Relaxed structures: amorphous SiO2/HfO2 with an oxide layer of 75% V and 25% Al

Each slab has the added oxide between SiO2 below and HfO2 above. Learned potentials melted, quenched and relaxed it. DFT then relaxed only its middle, for up to 12 steps.

A slab (Al2Hf24O114Si24V6), relaxed in r2SCAN:
170
Lattice="10.5 0 0 0 10.5 0 0 0 29" pbc="T T F"
O 6.88 1.986 5.026
O 9.453 3.037 5.016
O 0.9 5.006 5.12
O 8.8 5.603 5.241
O 7.811 8.13 5.261
O 8.746 0.333 5.399
O 3.539 5.602 5.418
O 6.226 5.941 5.52
Si 8.409 1.913 5.602
Si 9.922 4.499 5.636
O 1.839 7.519 5.63
O 4.389 0.881 5.679
O 4.967 3.49 5.725
Si 5.539 1.998 5.949
Si 2.026 5.938 5.883
Si 7.684 6.596 5.863
O 10.185 8.838 5.949
O 2.057 10.131 5.931
Si 4.941 5.082 6.036
Si 8.664 9.329 6.01
Si 1.22 8.806 6.373
Si 3.386 0.126 6.72
O 8.416 2.32 7.173
O 10.035 4.465 7.265
O 3.985 9.291 7.406
O 5.978 1.661 7.495
O 1.813 5.718 7.484
O 7.998 6.759 7.477
O 8.048 9.364 7.53
O 4.933 5.23 7.639
O 3.024 1.074 7.964
O 1.264 8.725 7.994
O 1.68 3.224 8.062
Si 0.859 4.606 8.179
O 5.887 7.891 8.188
Si 7.259 2.281 8.289
Si 7.469 8.053 8.329
Si 4.512 8.521 8.707
Si 2.828 2.37 8.866
O 6.735 3.696 8.89
Si 5.278 4.417 8.982
O 4.116 3.297 9.156
O 3.593 7.32 9.334
O 10.143 10.393 9.311
Si 0.643 9.101 9.435
O 7.859 1.358 9.486
O 0.513 5.143 9.66
O 4.768 9.625 9.837
O 7.703 8.307 9.909
O 10.455 7.745 10.027
O 5.271 5.486 10.206
Si 9.138 0.754 10.28
O 2.476 1.705 10.294
O 1.824 9.578 10.441
Si 10.27 6.24 10.612
Si 4.111 6.53 10.669
O 9.891 2.032 10.988
O 8.828 5.726 11.003
Si 2.38 0.381 11.23
O 3.035 5.575 11.413
Si 7.698 8.938 11.437
Si 4.81 9.339 11.433
O 8.723 10.202 11.433
O 4.561 7.725 11.674
O 6.3 9.644 11.903
O 1.33 3.622 12.03
O 3.725 10.403 11.991
O 0.599 6.204 12.084
Si 0.438 2.261 12.199
O 1.337 0.926 12.335
Si 1.806 5.131 12.321
O 8.014 7.793 12.482
Al 8.085 6.051 12.555
O 6.763 4.836 12.743
O 10.282 2.41 13.696
V 6.18 3.905 14.025
O 4.362 4.058 14.012
O 2.01 5.389 13.952
O 6.752 2.302 14.083
O 8.897 5.751 14.083
O 3.646 8.975 14.363
Hf 0.161 6.518 14.62
O 1.179 8.141 14.806
O 8.644 0.26 14.912
O 1.566 0.506 15
O 5.969 7.339 14.962
V 0.718 1.909 15.118
V 3.096 4.385 15.129
O 6.006 10.205 15.117
Al 7.079 1.053 15.3
O 2.063 3.054 15.262
V 5.051 8.786 15.279
O 6.641 4.611 15.432
O 8.958 7.777 15.517
Hf 2.252 9.27 16.005
V 9.012 9.469 15.969
Hf 7.471 6.429 16.066
O 4.566 2.358 16.236
O 0.457 5.68 16.304
O 10.384 2.048 16.536
O 3.505 4.98 16.595
O 0.08 9.664 16.623
O 4.199 8.86 16.752
O 7.087 1.635 17.006
O 8.032 9.624 17.28
O 8.47 5.29 17.53
O 6.61 7.338 17.521
V 5.416 2.302 17.608
O 1.847 8.089 17.669
O 2.077 0.358 17.845
O 1.526 3.854 18.012
O 5.924 3.945 17.994
Hf 10.489 5.432 18.189
O 5.34 0.602 18.464
Hf 0.427 2.102 18.589
Hf 0.194 9.174 18.616
O 10.034 7.359 18.699
Hf 7.433 0.445 18.904
O 9.611 0.487 18.891
O 4.016 2.524 18.903
Hf 3.211 4.373 18.891
O 9.644 3.626 18.973
Hf 7.615 4.176 19.089
O 4.231 6.2 19.052
Hf 3.396 0.488 19.346
Hf 5.904 7.556 19.321
Hf 2.76 7.581 19.371
O 4.243 8.909 19.471
O 1.756 5.746 19.683
O 7.238 2.255 19.761
O 7.032 9.217 19.814
O 1.867 1.979 19.902
O 6.99 5.865 19.89
O 1.73 9.329 19.918
O 0.292 0.512 21.511
O 5.543 0.515 21.515
O 0.291 4.008 21.507
O 5.542 4.012 21.515
O 0.29 7.511 21.507
O 5.542 7.512 21.514
O 2.823 0.511 21.706
O 8.073 0.517 21.709
O 2.822 4.014 21.702
O 8.071 4.015 21.709
O 2.821 7.512 21.707
O 8.071 7.516 21.714
Hf 1.707 2.262 21.988
Hf 6.957 2.265 21.998
Hf 1.709 5.761 21.989
Hf 6.959 5.764 21.999
Hf 1.709 9.262 21.991
Hf 6.96 9.266 21.997
Hf 4.295 0.512 23.098
Hf 9.546 0.514 23.098
Hf 4.293 4.012 23.098
Hf 9.547 4.012 23.096
Hf 4.296 7.511 23.099
Hf 9.549 7.512 23.099
O 0.345 2.263 23.467
O 3.15 2.264 23.514
O 5.593 2.262 23.475
O 8.402 2.265 23.523
O 0.345 5.76 23.464
O 3.15 5.762 23.519
O 5.593 5.763 23.474
O 8.404 5.763 23.525
O 0.345 9.257 23.467
O 3.151 9.263 23.52
O 5.593 9.262 23.471
O 8.403 9.268 23.524

A slab (Al2Hf24O114Si24V6), relaxed in r2SCAN:
170
Lattice="10.5 0 0 0 10.5 0 0 0 30" pbc="T T F"
O 8.882 0.385 5.166
O 0.942 1.291 5.259
O 3.593 0.827 5.393
O 0.524 9.231 5.388
O 6.196 0.616 5.478
O 0.556 6.672 5.62
Si 10.387 0.167 5.746
O 2.601 3.229 5.901
Si 7.65 1.052 6.012
Si 2.325 1.642 6.002
O 7.774 2.646 5.959
O 9.667 4.363 6.117
O 2.803 8.039 6.125
Si 1.197 8.036 6.241
O 5.389 7.23 6.308
Si 4.857 0.524 6.377
O 7.023 5.058 6.382
Si 8.195 3.984 6.738
O 4.294 5.002 6.713
Si 0.125 5.529 6.687
Si 5.708 5.776 6.97
Si 4.173 8.086 6.985
Si 2.924 4.26 7.116
O 4.696 9.592 7.078
O 1.544 5.079 7.347
O 10.269 0.291 7.356
O 7.701 0.554 7.564
O 2.305 1.253 7.605
O 4.858 1.587 7.634
O 9.619 6.216 7.78
O 0.794 8.129 7.838
O 8.339 3.732 8.335
O 8.791 8.791 8.26
Si 8.999 10.402 8.266
Si 3.509 1.893 8.512
O 3.242 3.494 8.521
O 3.883 7.493 8.479
Si 9.894 7.629 8.517
O 5.988 5.991 8.557
Si 4.873 6.701 9.477
O 9.127 0.326 9.803
Si 8.482 4.035 9.923
O 3.375 1.343 10.029
O 10.075 7.404 10.123
O 4.093 5.522 10.221
O 8.01 5.575 10.346
O 5.575 7.777 10.427
O 7.503 2.922 10.587
O 9.932 3.925 10.613
O 1.579 5.204 11.065
V 8.763 6.928 11.177
O 7.859 8.61 11.309
O 1.399 2.549 11.419
Al 8.809 10.221 11.375
Si 2.584 1.451 11.465
Si 3.083 5.604 11.466
Si 0.684 3.98 11.657
Si 6.243 8.351 11.745
O 2.021 0.042 11.981
O 3.267 7.101 12.001
O 5.665 9.81 12.094
V 7.264 2.74 12.326
O 7.74 0.732 12.38
O 10.062 9.84 12.421
O 6.031 4.03 12.515
O 9.382 6.48 12.535
O 3.65 1.932 12.583
O 3.527 4.517 12.582
O 6.396 7.228 12.886
O 8.517 3.296 13.068
Si 1.004 9.861 13.076
Si 6.364 0.284 13.204
V 4.576 3.292 13.209
O 0.446 4.293 13.243
O 1.448 8.324 13.346
O 5.933 1.831 13.382
Si 2.901 7.636 13.494
O 3.978 8.767 13.927
O 2.847 6.379 14.473
O 1.023 0.028 14.559
V 7.015 7.025 14.61
O 6.332 10.092 14.629
O 4.52 3.503 14.849
O 8.395 8.09 14.782
Si 0.522 4.172 14.873
O 7.46 5.538 14.916
O 1.71 3.153 15.237
O 9.604 3.606 15.454
Hf 4.779 9.21 15.661
O 5.883 7.507 15.82
O 0.78 5.506 15.863
O 3.522 0.329 16.16
Al 2.442 6.499 16.169
O 3.034 8.212 16.322
Hf 1.699 9.751 16.283
Hf 3.236 3.414 16.449
O 0.344 8.136 16.357
Hf 9.001 9.051 16.374
Si 8.961 3.538 16.916
O 7.424 3.154 17.028
O 3.49 5.261 16.982
O 10.308 0.003 17.138
O 7.469 10.149 17.152
O 4.786 2.463 17.354
Hf 10.452 6.5 17.613
O 9.867 2.508 17.834
O 9.154 4.889 17.81
O 8.771 7.803 17.864
O 5.115 9.591 17.937
O 1.866 6.598 18.044
O 2.409 2.465 18.11
Hf 3.889 0.842 18.199
O 2.244 10.065 18.224
Hf 6.189 3.335 18.543
V 10.011 0.973 18.608
V 6.62 10.191 18.632
O 5.384 5.091 18.75
O 5.9 1.172 19.148
Hf 3.653 6.064 19.058
O 8.559 0.604 19.195
O 10.108 6.359 19.622
O 0.677 1.024 19.904
O 0.08 8.931 19.933
Hf 8.864 7.922 19.982
O 7.104 9.179 19.956
Hf 1.885 2.786 20.08
O 7.453 3.282 20.095
O 3.075 4.521 20.115
Hf 9.015 4.652 20.06
O 3.251 7.941 20.07
Hf 1.9 9.544 20.108
O 3.254 0.944 20.17
O 0.225 3.733 20.24
O 7.688 6.282 20.444
O 5.042 6.256 21.359
O 5.036 2.784 21.463
O 5.019 9.769 21.561
O 8.322 0.99 22.034
O 2.571 2.759 22.045
O 8.485 4.484 22.017
O 8.473 8.181 21.974
Hf 4.131 1.021 22.115
Hf 4.041 4.566 22.103
Hf 4.055 7.963 22.088
O 2.538 9.72 22.056
O 2.695 6.266 22.183
Hf 6.955 2.772 22.352
Hf 6.954 6.276 22.352
Hf 6.955 9.773 22.355
O 6.065 1.023 22.977
O 0.04 2.764 23.008
O 6.066 4.524 22.97
O 0.039 6.269 23.011
O 6.064 8.023 22.979
O 0.039 9.767 23.02
Hf 9.476 1.021 23.724
Hf 9.478 4.522 23.712
Hf 9.477 8.022 23.72
O 3.117 1.019 23.898
Hf 1.79 2.768 23.945
O 3.119 4.523 23.896
Hf 1.791 6.27 23.947
O 3.121 8.022 23.908
Hf 1.792 9.767 23.95
O 8.262 2.771 24.071
O 8.261 6.266 24.067
O 8.26 9.767 24.077
O 0.751 1.022 24.794
O 0.752 4.517 24.784
O 0.75 8.016 24.792

A slab (Al2Hf24O114Si24V6), relaxed in r2SCAN:
170
Lattice="10.5 0 0 0 10.5 0 0 0 30" pbc="T T F"
O 8.595 2.858 5.391
O 0.786 3.398 5.567
O 10.207 0.818 5.655
O 5.875 2.416 5.712
O 2.65 5.409 5.729
O 3.262 2.797 5.866
O 3.583 8.041 5.939
O 1.741 9.798 5.931
Si 10.053 2.413 5.993
O 4.184 0.282 6.151
Si 7.246 3.088 6.292
Si 2.167 3.931 6.27
O 9.866 8.601 6.349
Si 4.482 1.883 6.396
O 5.073 6.066 6.503
Si 3.532 6.531 6.543
O 7.477 7.368 6.541
Si 3.209 9.513 6.527
Si 0.245 10.005 6.465
O 7.181 4.684 6.575
Si 6.567 6.095 7.078
Si 8.673 8.107 7.373
O 10.048 2.59 7.603
O 7.49 2.323 7.701
O 2.063 4.099 7.905
O 4.572 2.184 7.985
O 2.935 6.519 8.064
O 3.147 9.309 8.129
O 0.291 10.341 8.055
O 8.343 9.506 8.168
Si 8.811 2.454 8.623
O 8.938 7.068 8.642
O 6.499 6.269 8.699
Si 2.335 5.307 8.975
Si 9.527 10.202 9.065
O 5.106 0.192 9.521
O 8.991 1.148 9.541
Si 4.465 1.716 9.495
O 8.585 3.727 9.544
Si 3.557 10.08 9.494
Si 7.653 6.851 9.634
O 2.927 1.102 9.699
O 1.057 5.913 9.758
O 3.179 4.609 10.191
O 7.099 8.198 10.302
O 4.981 2.853 10.515
O 10.049 9.504 10.455
O 7.915 5.843 10.831
O 3.334 9.137 10.767
Si 8.54 4.388 10.99
Si 0.521 5.845 11.274
Si 4.074 3.935 11.397
O 10.053 4.562 11.473
O 10.197 7.194 11.583
Si 6.907 8.517 11.877
Si 9.854 8.748 11.881
O 7.591 3.605 12.036
O 4.824 5.258 12.027
O 5.716 9.569 12.051
Si 4.104 9.326 12.202
O 1.653 5.583 12.419
O 8.338 9.029 12.381
O 3.585 3.033 12.651
O 6.472 7.184 12.701
O 3.918 7.801 12.782
Si 4.991 6.59 12.919
O 3.599 0.092 13.014
O 0.195 9.072 13.26
O 6.021 1.86 13.476
Al 4.176 1.632 13.579
V 7.406 2.8 13.568
O 8.886 1.958 13.744
Si 1.188 5.32 13.959
O 0.096 4.146 14.085
O 1.183 1.735 14.182
O 4.873 6.226 14.508
O 0.693 6.753 14.493
Si 0.024 8.201 14.636
V 10.394 2.426 14.742
O 7.288 3.927 14.852
O 2.488 4.966 14.899
O 8.911 7.917 14.95
O 4.207 1.409 15.386
V 3.77 5.776 15.738
O 9.863 1.247 16.012
O 0.633 8.9 15.981
O 0.187 3.502 16.404
O 4.682 4.597 16.521
O 9.511 6.056 16.52
O 6.932 6.363 16.535
V 8.351 7.273 16.514
O 3.245 7.128 16.646
V 5.106 1.034 16.802
O 6.519 2.071 16.782
Hf 6.662 4.014 16.807
O 8.291 9.183 17.062
O 5.604 9.914 17.054
Hf 10.058 10.247 17.178
V 10.287 4.684 17.451
O 1.179 5.681 17.715
Hf 2.031 8.259 17.998
O 8.297 4.458 18.101
O 1.351 10.3 18.135
O 4.283 1.461 18.212
O 8.237 7.28 18.508
O 0.167 8.034 18.618
Hf 6.897 9.128 18.552
O 5.801 4.273 18.731
O 5.679 7.528 18.915
O 9.513 0.583 18.996
O 0.17 3.959 19.036
Hf 6.899 5.897 19.208
O 3.431 9.204 19.213
O 6.599 0.414 19.409
Al 1.521 5.37 19.491
O 2.542 6.898 19.518
O 2.75 4.204 19.782
Hf 0.942 0.544 20.025
Hf 4.448 0.503 20.097
Hf 9.572 7.646 20.24
O 2.677 1.263 20.319
Hf 4.518 3.945 20.301
Hf 4.223 7.659 20.338
O 8.11 9.076 20.313
Hf 9.246 3.935 20.437
O 7.848 2.621 20.516
Hf 8.253 0.711 20.552
O 8.234 5.767 20.617
O 5.323 5.808 20.789
O 0.303 5.861 20.759
O 5.239 2.208 20.893
O 10.489 2.162 20.895
O 0.331 9.302 20.892
O 5.279 9.28 20.926
O 4.174 0.524 22.496
O 9.424 0.53 22.49
O 4.17 4.028 22.493
O 9.419 4.03 22.491
O 4.173 7.528 22.496
O 9.422 7.521 22.493
O 1.45 0.523 22.692
O 6.702 0.524 22.683
O 1.448 4.024 22.696
O 6.697 4.024 22.684
O 1.449 7.518 22.695
O 6.699 7.525 22.684
Hf 0.335 2.273 22.977
Hf 5.584 2.273 22.974
Hf 0.333 5.771 22.983
Hf 5.583 5.774 22.973
Hf 0.337 9.271 22.977
Hf 5.583 9.275 22.978
Hf 2.921 0.522 24.081
Hf 8.171 0.524 24.073
Hf 2.922 4.022 24.082
Hf 8.168 4.023 24.075
Hf 2.921 7.521 24.083
Hf 8.168 7.523 24.075
O 4.214 2.273 24.447
O 9.462 2.276 24.446
O 4.217 5.774 24.45
O 9.463 9.277 24.444
O 1.772 2.272 24.508
O 7.02 2.274 24.501
O 1.774 5.771 24.514
O 7.021 5.774 24.499
O 9.463 5.773 24.455
O 1.772 9.27 24.506
O 4.214 9.276 24.453
O 7.022 9.274 24.501

A slab (Al2Hf24O114Si24V6), relaxed in r2SCAN:
170
Lattice="10.5 0 0 0 10.5 0 0 0 30" pbc="T T F"
O 2.804 2.815 5.499
O 8.186 3.61 5.481
O 5.684 2.677 5.647
O 4.209 0.537 5.71
O 9.304 6.249 5.737
O 0.268 4.088 5.82
O 7.726 0.898 5.865
O 0.856 7.983 5.922
Si 4.201 2.12 6.072
O 6.186 9.282 6.143
Si 7.235 2.443 6.155
Si 9.264 4.665 6.154
O 3.549 8.567 6.23
O 8.827 8.846 6.164
Si 1.425 3.113 6.391
Si 9.853 7.605 6.473
Si 4.667 9.713 6.531
Si 7.643 9.903 6.556
O 0.707 1.694 6.785
Si 2.077 8.446 6.906
O 1.689 9.894 7.51
O 4.124 2.274 7.678
O 8.797 4.752 7.709
O 7.365 2.613 7.777
O 1.978 3.761 7.776
Si 0.971 0.713 8.068
O 2.145 7.383 8.138
O 10.065 7.369 8.1
O 4.688 10.034 8.12
O 7.71 10.076 8.167
Si 2.926 2.761 8.645
O 5.334 7.342 8.582
Si 7.881 3.848 8.695
O 10.11 0.345 8.831
O 6.511 4.765 8.912
O 1.993 1.491 9.075
Si 0.854 7.152 9.103
Si 4.958 8.819 9.221
Si 8.715 10.27 9.409
Si 5.857 6.099 9.543
O 0.888 5.75 9.873
O 3.634 3.326 9.967
O 8.644 3.665 10.089
O 6.241 9.246 10.085
O 0.793 8.373 10.193
O 8.739 8.849 10.222
O 4.545 5.71 10.414
O 7.061 6.751 10.442
O 3.807 8.573 10.359
O 8.158 0.813 10.502
Si 7.334 8.295 10.794
Si 3.857 4.427 11.13
Si 1.063 5.505 11.482
Si 8.876 3.955 11.69
O 2.381 4.642 11.751
Si 0.949 8.434 11.802
Si 7.893 1.453 11.942
O 6.521 2.296 11.9
Si 3.749 8.942 11.947
O 10.19 4.824 11.976
O 4.896 10.105 12.119
O 1.337 6.915 12.202
O 2.213 9.386 12.202
O 9.102 2.462 12.324
O 4.802 4.068 12.38
O 7.532 4.588 12.36
O 7.088 8.502 12.39
O 10.159 8.923 12.667
Si 6.28 3.616 12.843
O 4.197 7.909 13.135
O 7.628 0.398 13.165
V 6.242 9.828 13.211
O 4.981 1.016 14.049
Si 10.021 8.549 14.267
O 6.385 3.414 14.429
O 5.582 6.138 14.533
O 10.414 7.027 14.452
O 2.037 1.519 14.613
O 5.965 9.11 14.683
V 4.779 7.55 14.858
O 0.853 9.438 14.881
V 3.728 1.008 15.105
O 8.794 9.107 15.136
V 0.818 0.63 15.501
O 9.776 1.14 15.488
O 3.264 7.204 15.561
O 3.55 9.907 15.698
Al 5.953 2.562 15.904
O 8.501 5.947 15.951
Al 10.224 6.17 15.957
O 6.851 1.14 16.332
O 4.234 2.122 16.255
Hf 6.701 5.741 16.29
O 0.421 4.681 16.521
Hf 2.123 8.598 16.487
O 5.689 7.527 16.595
Hf 8.216 10.365 16.649
O 6.005 3.983 16.967
O 0.565 7.433 16.964
O 1.253 0.204 17.1
O 9.213 0.791 18.11
O 7.49 9.15 18.152
Hf 0.085 4.245 18.346
O 8.747 3.406 18.373
O 6.935 5.95 18.439
O 2.563 8.404 18.361
O 4.482 6.032 18.6
O 9.611 6.058 18.682
Hf 5.827 7.757 18.717
O 4.884 9.722 18.675
O 5.356 2.214 18.772
O 0.779 2.334 18.794
O 10.252 9.258 18.931
V 0.32 0.727 19.014
Hf 5.592 4.312 18.994
Hf 0.606 7.43 19.106
O 1.591 5.481 19.204
V 5.552 0.686 19.413
O 1.74 0.149 19.796
Hf 8.542 9.363 19.995
O 7.148 0.664 20.091
Hf 8.446 2.608 20.113
Hf 8.295 5.928 20.165
Hf 3.216 6.029 20.197
O 7.207 7.749 20.227
Hf 3.168 9.318 20.162
O 7.067 4.144 20.348
O 4.552 7.741 20.497
O 9.721 0.807 20.553
O 9.688 4.181 20.627
O 4.327 4.36 20.567
O 1.949 7.724 20.635
O 4.426 0.591 20.672
O 9.655 7.607 20.657
O 3.276 2.454 22.288
O 8.526 2.462 22.291
O 3.281 5.96 22.287
O 8.529 5.959 22.293
O 3.279 9.466 22.291
O 8.53 9.459 22.292
O 0.554 2.46 22.487
O 5.804 2.458 22.485
O 0.557 5.958 22.481
O 5.807 5.96 22.488
O 0.556 9.459 22.489
O 5.809 9.46 22.482
Hf 4.69 0.708 22.775
Hf 9.942 0.709 22.775
Hf 4.694 4.209 22.771
Hf 9.94 4.209 22.776
Hf 4.694 7.711 22.773
Hf 9.943 7.708 22.776
Hf 2.028 2.458 23.875
Hf 7.275 2.458 23.875
Hf 2.029 5.957 23.87
Hf 7.279 5.958 23.878
Hf 2.028 9.459 23.877
Hf 7.278 9.459 23.875
O 8.57 0.711 24.246
O 3.323 4.208 24.241
O 3.323 7.711 24.243
O 8.573 7.709 24.248
O 0.88 0.71 24.303
O 3.321 0.71 24.251
O 6.128 0.708 24.301
O 0.881 4.212 24.3
O 6.13 4.209 24.3
O 8.572 4.211 24.25
O 0.882 7.706 24.301
O 6.131 7.712 24.303

A slab (Al2Hf24O114Si24V6), relaxed in r2SCAN:
170
Lattice="10.5 0 0 0 10.5 0 0 0 30" pbc="T T F"
O 7.322 1.73 5.462
O 6.641 9.567 5.542
O 9.236 10.458 5.571
O 7.495 7.1 5.728
O 0.609 8.67 5.687
O 7.77 4.581 5.78
O 1.306 0.767 5.931
Si 7.697 0.242 6.014
O 10.034 6.24 5.993
O 4.83 7.526 6.13
O 2.22 6.694 6.187
Si 0.179 10.134 6.225
Si 6.352 8.117 6.274
O 3.028 2.708 6.401
Si 7.357 3.101 6.369
Si 8.454 5.959 6.37
O 4.219 4.967 6.49
Si 0.727 7.261 6.488
Si 3.73 6.478 6.754
O 5.844 3.1 6.986
Si 1.938 1.7 7.103
Si 4.263 3.494 7.157
O 8.655 2.882 7.297
O 7.672 0.173 7.648
O 0.671 2.4 7.903
O 6.643 8.289 7.857
O 0.143 10.117 7.856
O 8.443 6.073 8.003
O 0.541 7.594 8.088
O 2.887 0.908 8.189
O 3.634 6.554 8.352
Si 9.725 2.888 8.485
O 3.903 3.24 8.749
Si 7.491 9.409 8.657
Si 0.024 8.908 8.936
O 10.012 4.357 9.119
O 8.905 8.702 9.084
Si 3.529 1.835 9.428
O 9.151 1.753 9.548
Si 8.962 5.545 9.485
O 5.037 5.365 9.929
Si 3.76 6.354 9.921
O 7.044 10.249 9.944
O 4.888 1.365 10.168
O 7.64 5.103 10.358
O 2.308 5.81 10.412
O 0.68 9.376 10.354
Si 8.169 0.834 10.492
O 10.048 6.285 10.487
O 2.517 2.228 10.598
O 4.252 7.601 10.878
Si 6.143 5.027 11.038
Si 0.894 5.607 11.209
O 7.301 1.871 11.319
Si 5.698 2 11.439
O 0.765 3.994 11.532
O 9.007 10.347 11.453
O 5.632 3.614 11.626
Si 0.094 10.245 11.639
O 0.517 1.293 11.758
Si 1.497 2.565 11.782
O 5.959 6.116 12.232
Si 5.002 7.445 12.337
O 1.021 6.387 12.606
O 5.199 1.259 12.754
O 6.055 8.585 12.834
O 0.428 9.529 13.034
O 2.182 2.539 13.249
O 3.821 7.384 13.44
Hf 2.155 6.655 14.15
O 7.614 0.361 14.187
Al 5.513 1.569 14.388
O 2.898 4.816 14.358
Hf 7.041 8.996 14.443
O 8.93 8.482 14.476
Si 10.443 9.103 14.53
Si 2.822 3.242 14.558
O 4.227 2.584 14.951
O 1.038 8.079 15.068
O 0.336 5.116 15.32
O 6.764 2.414 15.361
O 5.445 10.441 15.353
O 10.406 10.478 15.525
O 6.046 7.635 15.822
Hf 8.383 1.036 15.855
O 1.761 2.949 15.854
O 2.903 0.569 15.972
O 6.156 4.944 16.149
O 2.787 6.625 16.289
O 9.916 2.304 16.359
V 0.277 4.103 16.541
V 4.295 10.4 16.639
Hf 1.161 1.148 16.814
V 6.291 3.332 16.883
V 6.148 6.501 17.024
O 3.829 8.858 16.988
O 7.985 9.927 16.953
O 9.238 4.421 17.305
O 7.584 2.184 17.522
O 7.75 6.58 17.474
O 4.909 2.907 17.67
V 2.787 5.993 17.755
O 1.274 5.087 17.882
O 4.447 5.501 17.955
O 5.048 0.164 18.309
O 0.826 2.71 18.303
O 10.275 0.429 18.384
O 2.36 0.275 18.504
O 6.739 4.348 18.564
O 10.065 7.906 18.569
Hf 9.248 2.388 18.672
Al 8.3 5.24 18.651
O 5.642 7.581 18.67
Hf 8.84 9.447 18.701
O 2.569 7.343 18.921
Hf 3.671 9.146 19.09
O 8.097 0.917 19.638
Hf 4.922 4.122 19.618
O 9.261 4.103 19.663
O 2.94 4.149 19.754
Hf 0.987 4.058 19.987
O 7.766 6.437 19.982
O 7.337 9.016 20.016
Hf 1.064 0.421 20.083
Hf 6.222 0.517 20.082
Hf 0.847 7.704 20.051
V 6.44 7.385 20.214
O 5.238 2.261 20.477
O 2.235 9.264 20.478
O 0.135 2.205 20.598
O 0.322 5.879 20.572
O 5.22 5.931 20.598
O 4.967 9.385 20.601
O 10.216 9.451 20.564
O 1.095 0.575 22.238
O 6.344 0.575 22.228
O 1.093 4.073 22.235
O 6.342 4.078 22.228
O 1.095 7.579 22.233
O 6.343 7.574 22.226
O 3.816 0.579 22.42
O 9.069 0.576 22.428
O 3.812 4.076 22.419
O 9.067 4.077 22.427
O 3.817 7.576 22.427
O 9.065 7.579 22.422
Hf 4.932 2.328 22.707
Hf 10.184 2.327 22.719
Hf 4.93 5.825 22.709
Hf 10.18 5.829 22.713
Hf 4.933 9.328 22.707
Hf 10.184 9.326 22.718
Hf 2.351 0.575 23.819
Hf 7.596 0.574 23.814
Hf 2.346 4.074 23.817
Hf 7.593 4.076 23.814
Hf 2.346 7.576 23.818
Hf 7.593 7.575 23.812
O 1.052 2.327 24.195
O 3.496 2.326 24.236
O 6.3 2.329 24.181
O 8.741 2.326 24.24
O 1.048 5.83 24.186
O 3.491 5.822 24.238
O 6.296 5.827 24.184
O 8.739 5.829 24.237
O 1.054 9.325 24.193
O 3.497 9.329 24.237
O 6.301 9.327 24.182
O 8.742 9.324 24.241
